Relaxed structures from a DFT study of GeCl4 adsorbed on hydroxylated monoclinic ZrO2(-111), with 4.5 bridging OH per nm²

They can include metastable forms and reference structures, such as a clean host or a free molecule. Learned potentials proposed many of the starting structures, and made any amorphous part.

A slab (Cl4GeH12O78Zr36), relaxed in r2SCAN+rVV10 with the first 45 atoms held:
131
Lattice="11.9703 0 0 -4.9808 11.1149 0 0 0 31" pbc="T T F"
H 0.136 2.003 5.001
H 6.455 5.707 5.001
H 0.808 9.414 5
H 7.439 2.711 5.131
H 1.79 6.416 5.131
H -3.862 10.115 5.135
O -0.314 2.757 5.399
O 6.005 6.461 5.4
O 0.357 10.167 5.4
O 7.946 3.331 5.665
O 2.297 7.037 5.664
O -3.355 10.739 5.665
O 10.665 0.424 6.316
O 5.014 4.129 6.315
O -0.636 7.834 6.316
O 4.149 0.677 6.63
O 8.146 0.699 6.563
Zr 9.684 2.355 6.648
O -1.501 4.382 6.631
O 2.496 4.404 6.561
Zr 4.033 6.059 6.648
O -3.155 8.109 6.562
O 4.819 8.087 6.63
Zr -1.617 9.764 6.647
Zr 3.741 2.632 7.046
Zr -1.91 6.337 7.046
Zr 4.411 10.042 7.046
Zr 6.226 0.108 7.101
Zr 0.575 3.813 7.1
Zr 6.894 7.518 7.101
O 1.75 2.014 7.175
O 8.07 5.719 7.178
O 2.42 9.424 7.178
Zr 0.501 0.4 7.405
Zr 6.821 4.106 7.405
Zr 1.17 7.811 7.405
O 5.89 2.14 7.743
O 0.24 5.845 7.743
O 6.559 9.55 7.743
O -0.659 2.231 8.026
O 5.661 5.936 8.027
O 0.011 9.641 8.027
O 8.57 3.07 8.241
O 2.919 6.775 8.241
O -2.731 10.48 8.24
O 3.806 3.03 8.971
O -1.857 6.71 8.987
O 4.474 10.43 8.996
O 6.694 0.195 9.316
O 1.018 3.904 9.306
O 7.353 7.593 9.326
O 0.234 0.312 9.544
O 6.572 4.019 9.55
O 0.915 7.733 9.544
Zr 5.559 2.027 9.835
Zr -0.091 5.743 9.841
Zr 6.221 9.445 9.871
O 4.244 0.464 9.986
O -1.408 4.17 10.049
O 4.915 7.875 10.008
Zr -0.275 2.335 10.161
Zr 6.045 6.038 10.184
Zr 0.39 9.756 10.163
Zr -2.682 10.965 10.246
Zr 8.624 3.55 10.284
Zr 2.972 7.271 10.257
O 9.747 1.733 10.445
O 4.099 5.438 10.424
O -1.559 9.133 10.408
Zr 8.446 0.15 10.596
Zr 2.771 3.874 10.554
Zr -2.88 7.57 10.582
O 1.783 1.883 10.839
O 8.117 5.553 10.919
O 2.457 9.299 10.896
O 7.301 1.985 11.107
O 1.652 5.708 11.09
O -3.998 9.402 11.1
O 4.501 2.865 11.4
O -1.111 6.602 11.432
O 5.212 10.298 11.491
O -0.221 2.806 12.196
O 6.115 6.585 12.191
O 0.453 10.264 12.172
O 3.344 7.357 12.382
O -2.319 11.065 12.368
O 9.006 3.604 12.551
O 2.454 3.768 12.648
O 8.172 0.117 12.716
O -3.214 7.462 12.682
Zr 1.56 1.757 12.989
Zr 2.171 9.204 13.029
O 6.533 3.894 13.063
Zr 7.842 5.491 13.062
O 0.229 0.188 13.189
O 0.943 7.605 13.236
Zr 7.63 2.079 13.29
Zr 4.552 3.278 13.333
Zr 2.157 5.812 13.303
Zr -3.567 9.501 13.311
Zr -1.068 7.02 13.361
Zr 5.271 10.667 13.486
O 5.768 1.487 13.72
Zr -1.16 3.711 13.782
O 4.185 5.232 13.783
O 0.195 5.255 13.769
Zr 4.973 7.266 13.774
O 6.468 8.924 13.795
O -1.481 8.954 13.75
Zr -0.7 10.96 13.771
O 3.326 1.757 14.091
O -2.306 5.5 14.122
O 3.983 9.164 14.078
O 9.571 1.596 14.341
O 0.574 2.645 14.604
O 6.697 6.298 14.727
O 1.005 9.979 14.702
O 3.014 6.86 15.013
O -2.69 10.553 14.986
H 1.547 10.509 15.316
H 1.809 0.118 15.47
H 0.562 2.411 15.535
H 6.649 5.715 15.493
H 2.581 7.603 15.45
Cl 7.547 3.19 15.755
O -1.481 3.347 15.922
Ge 9.521 1.742 16.225
Cl 11.24 0.233 16.267
Cl 8.037 0.066 16.546
H -1.779 4.016 16.55
Cl 9.523 2.25 18.375

A slab (Cl4GeH12O78Zr36), relaxed in r2SCAN+rVV10 with the first 45 atoms held:
131
Lattice="11.9703 0 0 -4.9808 11.1149 0 0 0 31" pbc="T T F"
H 0.136 2.003 5.001
H 6.455 5.707 5.001
H 0.808 9.414 5
H 7.439 2.711 5.131
H 1.79 6.416 5.131
H -3.862 10.115 5.135
O -0.314 2.757 5.399
O 6.005 6.461 5.4
O 0.357 10.167 5.4
O 7.946 3.331 5.665
O 2.297 7.037 5.664
O -3.355 10.739 5.665
O 10.665 0.424 6.316
O 5.014 4.129 6.315
O -0.636 7.834 6.316
O 4.149 0.677 6.63
O 8.146 0.699 6.563
Zr 9.684 2.355 6.648
O -1.501 4.382 6.631
O 2.496 4.404 6.561
Zr 4.033 6.059 6.648
O -3.155 8.109 6.562
O 4.819 8.087 6.63
Zr -1.617 9.764 6.647
Zr 3.741 2.632 7.046
Zr -1.91 6.337 7.046
Zr 4.411 10.042 7.046
Zr 6.226 0.108 7.101
Zr 0.575 3.813 7.1
Zr 6.894 7.518 7.101
O 1.75 2.014 7.175
O 8.07 5.719 7.178
O 2.42 9.424 7.178
Zr 0.501 0.4 7.405
Zr 6.821 4.106 7.405
Zr 1.17 7.811 7.405
O 5.89 2.14 7.743
O 0.24 5.845 7.743
O 6.559 9.55 7.743
O -0.659 2.231 8.026
O 5.661 5.936 8.027
O 0.011 9.641 8.027
O 8.57 3.07 8.241
O 2.919 6.775 8.241
O -2.731 10.48 8.24
O 3.805 3.031 8.971
O -1.857 6.711 8.987
O 4.474 10.43 8.996
O 6.693 0.195 9.316
O 1.018 3.905 9.306
O 7.353 7.593 9.326
O 0.233 0.313 9.544
O 6.572 4.019 9.549
O 0.915 7.734 9.544
Zr 5.559 2.027 9.835
Zr -0.092 5.744 9.841
Zr 6.22 9.445 9.871
O 4.244 0.464 9.986
O -1.409 4.17 10.049
O 4.915 7.876 10.007
Zr -0.276 2.335 10.161
Zr 6.044 6.038 10.183
Zr 0.389 9.756 10.163
Zr -2.683 10.965 10.247
Zr 8.624 3.55 10.284
Zr 2.972 7.271 10.257
O 9.746 1.733 10.445
O 4.098 5.438 10.424
O -1.559 9.133 10.408
Zr 8.446 0.15 10.596
Zr 2.77 3.874 10.553
Zr -2.881 7.57 10.582
O 1.783 1.883 10.839
O 8.116 5.554 10.919
O 2.456 9.3 10.896
O 7.301 1.985 11.107
O 1.651 5.709 11.09
O -3.998 9.402 11.1
O 4.5 2.865 11.4
O -1.112 6.603 11.432
O 5.212 10.298 11.492
O -0.221 2.806 12.196
O 6.114 6.586 12.19
O 0.452 10.265 12.171
O 3.343 7.358 12.382
O -2.32 11.065 12.368
O 9.005 3.604 12.551
O 2.453 3.768 12.648
O 8.171 0.118 12.715
O -3.216 7.462 12.682
Zr 1.559 1.757 12.989
Zr 2.17 9.205 13.029
O 6.532 3.894 13.06
Zr 7.842 5.492 13.062
O 0.228 0.188 13.19
O 0.942 7.605 13.236
Zr 7.629 2.08 13.29
Zr 4.551 3.278 13.332
Zr 2.155 5.812 13.303
Zr -3.568 9.501 13.312
Zr -1.069 7.02 13.361
Zr 5.27 10.667 13.487
O 5.767 1.488 13.72
O -1.482 8.954 13.749
Zr -1.161 3.711 13.782
O 4.184 5.232 13.782
O 0.194 5.255 13.768
Zr 4.972 7.267 13.773
O 6.467 8.924 13.794
Zr -0.702 10.96 13.771
O 3.325 1.758 14.09
O -2.307 5.501 14.122
O 3.981 9.165 14.078
O 9.57 1.598 14.34
O 0.573 2.645 14.605
O 6.693 6.296 14.728
O 1.003 9.98 14.702
O 3.013 6.86 15.013
O -2.687 10.555 14.985
H 1.543 10.512 15.315
H 1.816 0.121 15.471
H 0.556 2.402 15.534
H 6.633 5.701 15.483
H 2.579 7.601 15.451
Cl 7.543 3.199 15.751
O -1.484 3.349 15.921
Ge 9.516 1.745 16.226
Cl 11.234 0.236 16.269
Cl 8.03 0.072 16.543
H -1.774 4.017 16.553
Cl 9.515 2.257 18.374

A slab (Cl4GeH12O78Zr36), relaxed in r2SCAN+rVV10 with the first 45 atoms held:
131
Lattice="11.9703 0 0 -4.9808 11.1149 0 0 0 31" pbc="T T F"
H 0.136 2.003 5.001
H 6.455 5.707 5.001
H 0.808 9.414 5
H 7.439 2.711 5.131
H 1.79 6.416 5.131
H -3.862 10.115 5.135
O -0.314 2.757 5.399
O 6.005 6.461 5.4
O 0.357 10.167 5.4
O 7.946 3.331 5.665
O 2.297 7.037 5.664
O -3.355 10.739 5.665
O 10.665 0.424 6.316
O 5.014 4.129 6.315
O -0.636 7.834 6.316
O 4.149 0.677 6.63
O 8.146 0.699 6.563
Zr 9.684 2.355 6.648
O -1.501 4.382 6.631
O 2.496 4.404 6.561
Zr 4.033 6.059 6.648
O -3.155 8.109 6.562
O 4.819 8.087 6.63
Zr -1.617 9.764 6.647
Zr 3.741 2.632 7.046
Zr -1.91 6.337 7.046
Zr 4.411 10.042 7.046
Zr 6.226 0.108 7.101
Zr 0.575 3.813 7.1
Zr 6.894 7.518 7.101
O 1.75 2.014 7.175
O 8.07 5.719 7.178
O 2.42 9.424 7.178
Zr 0.501 0.4 7.405
Zr 6.821 4.106 7.405
Zr 1.17 7.811 7.405
O 5.89 2.14 7.743
O 0.24 5.845 7.743
O 6.559 9.55 7.743
O -0.659 2.231 8.026
O 5.661 5.936 8.027
O 0.011 9.641 8.027
O 8.57 3.07 8.241
O 2.919 6.775 8.241
O -2.731 10.48 8.24
O 3.802 3.015 8.976
O -1.862 6.712 8.984
O 4.468 10.429 9.003
O 6.696 0.193 9.32
O 1.018 3.896 9.298
O 7.35 7.595 9.329
O 0.236 0.315 9.541
O 6.572 4.017 9.547
O 0.917 7.736 9.547
Zr 5.568 2.025 9.84
Zr -0.097 5.737 9.838
Zr 6.216 9.45 9.872
O 4.247 0.467 10.003
O 4.916 7.878 10.026
O -1.41 4.168 10.055
Zr -0.271 2.333 10.153
Zr 6.04 6.035 10.169
Zr 0.391 9.758 10.164
Zr 8.621 3.534 10.286
Zr 2.968 7.261 10.258
Zr -2.683 10.968 10.251
O 9.748 1.729 10.432
O 4.094 5.431 10.395
O -1.562 9.139 10.408
Zr 8.446 0.158 10.615
Zr 2.773 3.868 10.555
Zr -2.882 7.578 10.582
O 1.786 1.881 10.847
O 8.111 5.541 10.922
O 2.465 9.302 10.905
O 7.295 1.983 11.118
O 1.64 5.687 11.078
O -4.004 9.414 11.104
O 4.543 2.902 11.413
O -1.118 6.614 11.419
O 5.234 10.324 11.502
O -0.218 2.809 12.183
O 6.094 6.529 12.192
O 0.452 10.256 12.175
O 3.317 7.295 12.359
O -2.323 11.072 12.38
O 8.989 3.566 12.547
O 2.454 3.756 12.649
O -3.23 7.476 12.675
O 8.197 0.127 12.757
Zr 1.553 1.768 13.006
Zr 2.16 9.173 13.016
Zr 7.837 5.48 13.05
O 0.932 7.593 13.231
O 0.232 0.194 13.251
O 6.571 3.875 13.3
Zr 2.145 5.791 13.304
Zr -1.077 7.015 13.348
Zr -3.558 9.509 13.323
Zr 7.669 2.062 13.377
Zr 4.562 3.26 13.352
Zr 5.277 10.655 13.498
O 5.766 1.471 13.733
O 0.177 5.248 13.733
Zr -1.161 3.691 13.76
O 4.18 5.216 13.788
Zr 4.97 7.22 13.771
O -1.479 8.95 13.751
Zr -0.694 10.958 13.78
O 6.492 8.936 13.879
O 4.01 9.079 13.937
O 3.327 1.757 14.103
O -2.331 5.502 14.059
O 9.774 1.637 14.351
O 0.569 2.675 14.624
O 6.705 6.286 14.745
O 1.019 9.968 14.712
O 2.996 6.852 15.005
O -2.668 10.544 15.007
H 1.579 10.449 15.344
H 7.19 6.771 15.419
H 1.834 0.106 15.5
H 0.443 2.225 15.475
O 7.84 2.486 15.517
H 2.547 7.579 15.453
Ge 9.429 1.704 16.246
H 7.2 2.765 16.18
Cl 3.561 10.73 16.216
Cl -1.543 3.831 16.354
Cl 11.456 0.699 16.7
Cl 8.743 2.025 18.326

A slab (H12O78Zr36), relaxed in r2SCAN+rVV10 with the first 45 atoms held:
126
Lattice="11.9703 0 0 -4.9808 11.1149 0 0 0 27" pbc="T T F"
H 0.136 2.003 5.001
H 6.455 5.707 5.001
H 0.808 9.414 5
H 7.439 2.711 5.131
H 1.79 6.416 5.131
H -3.862 10.115 5.135
O -0.314 2.757 5.399
O 6.005 6.461 5.4
O 0.357 10.167 5.4
O 7.946 3.331 5.665
O 2.297 7.037 5.664
O -3.355 10.739 5.665
O 10.665 0.424 6.316
O 5.014 4.129 6.315
O -0.636 7.834 6.316
O 4.149 0.677 6.63
O 8.146 0.699 6.563
Zr 9.684 2.355 6.648
O -1.501 4.382 6.631
O 2.496 4.404 6.561
Zr 4.033 6.059 6.648
O -3.155 8.109 6.562
O 4.819 8.087 6.63
Zr -1.617 9.764 6.647
Zr 3.741 2.632 7.046
Zr -1.91 6.337 7.046
Zr 4.411 10.042 7.046
Zr 6.226 0.108 7.101
Zr 0.575 3.813 7.1
Zr 6.894 7.518 7.101
O 1.75 2.014 7.175
O 8.07 5.719 7.178
O 2.42 9.424 7.178
Zr 0.501 0.4 7.405
Zr 6.821 4.106 7.405
Zr 1.17 7.811 7.405
O 5.89 2.14 7.743
O 0.24 5.845 7.743
O 6.559 9.55 7.743
O -0.659 2.231 8.026
O 5.661 5.936 8.027
O 0.011 9.641 8.027
O 8.57 3.07 8.241
O 2.919 6.775 8.241
O -2.731 10.48 8.24
O 3.799 3.005 8.992
O -1.864 6.697 8.991
O 4.476 10.415 8.983
O 6.68 0.198 9.31
O 1.029 3.902 9.327
O 7.354 7.597 9.321
O 6.571 4.022 9.543
O 0.902 7.716 9.54
O 0.238 0.313 9.55
Zr 5.543 2.034 9.833
Zr -0.087 5.74 9.848
Zr 6.236 9.437 9.855
O 4.247 0.466 10.029
O 4.919 7.875 10.027
O -1.399 4.166 10.057
Zr -0.27 2.334 10.199
Zr 6.038 6.04 10.175
Zr 0.38 9.742 10.166
Zr 8.635 3.57 10.27
Zr 2.968 7.255 10.258
Zr -2.688 10.963 10.263
O 9.729 1.732 10.44
O 4.089 5.432 10.404
O -1.567 9.132 10.405
Zr 8.431 0.138 10.542
Zr 2.776 3.865 10.595
Zr -2.881 7.565 10.593
O 1.808 1.871 10.863
O 8.093 5.567 10.912
O 2.438 9.271 10.862
O 7.294 2.001 11.099
O 1.655 5.701 11.114
O -4.006 9.402 11.111
O -1.115 6.607 11.434
O 5.209 10.312 11.442
O 4.602 2.934 11.454
O -0.213 2.736 12.217
O 6.078 6.496 12.205
O 0.427 10.211 12.188
O 3.338 7.362 12.396
O -2.341 11.053 12.4
O 8.932 3.659 12.489
O 8.078 0.02 12.616
O 2.456 3.743 12.674
O -3.231 7.462 12.687
Zr 1.529 1.758 13.03
Zr 2.174 9.174 13.014
Zr 7.824 5.492 13.071
Zr 7.712 2.022 13.181
O 0.22 0.16 13.286
Zr 2.122 5.783 13.332
O 0.933 7.582 13.27
Zr -3.583 9.487 13.342
Zr 4.599 3.246 13.408
Zr -1.073 6.976 13.377
Zr 5.213 10.718 13.39
O 6.636 3.841 13.577
O 5.827 1.431 13.799
O 0.177 5.219 13.786
O 4.18 5.205 13.818
Zr 4.96 7.281 13.787
O -1.484 8.925 13.796
O 6.439 8.899 13.787
Zr -0.697 10.929 13.783
Zr -1.267 3.619 13.892
O 9.58 1.558 13.981
O 3.348 1.746 14.11
O -2.357 5.499 14.122
O 3.958 9.217 14.117
O 0.51 2.561 14.679
O 6.66 6.335 14.782
O 1.049 9.961 14.758
O 3.019 6.868 15.023
O -2.678 10.55 15.026
H 6.417 5.581 15.33
H 1.569 10.578 15.283
H 1.856 0.181 15.441
H 2.566 7.618 15.426
H 0.514 2.619 15.637
O 10.342 3.522 15.869
H 9.978 4.333 16.233
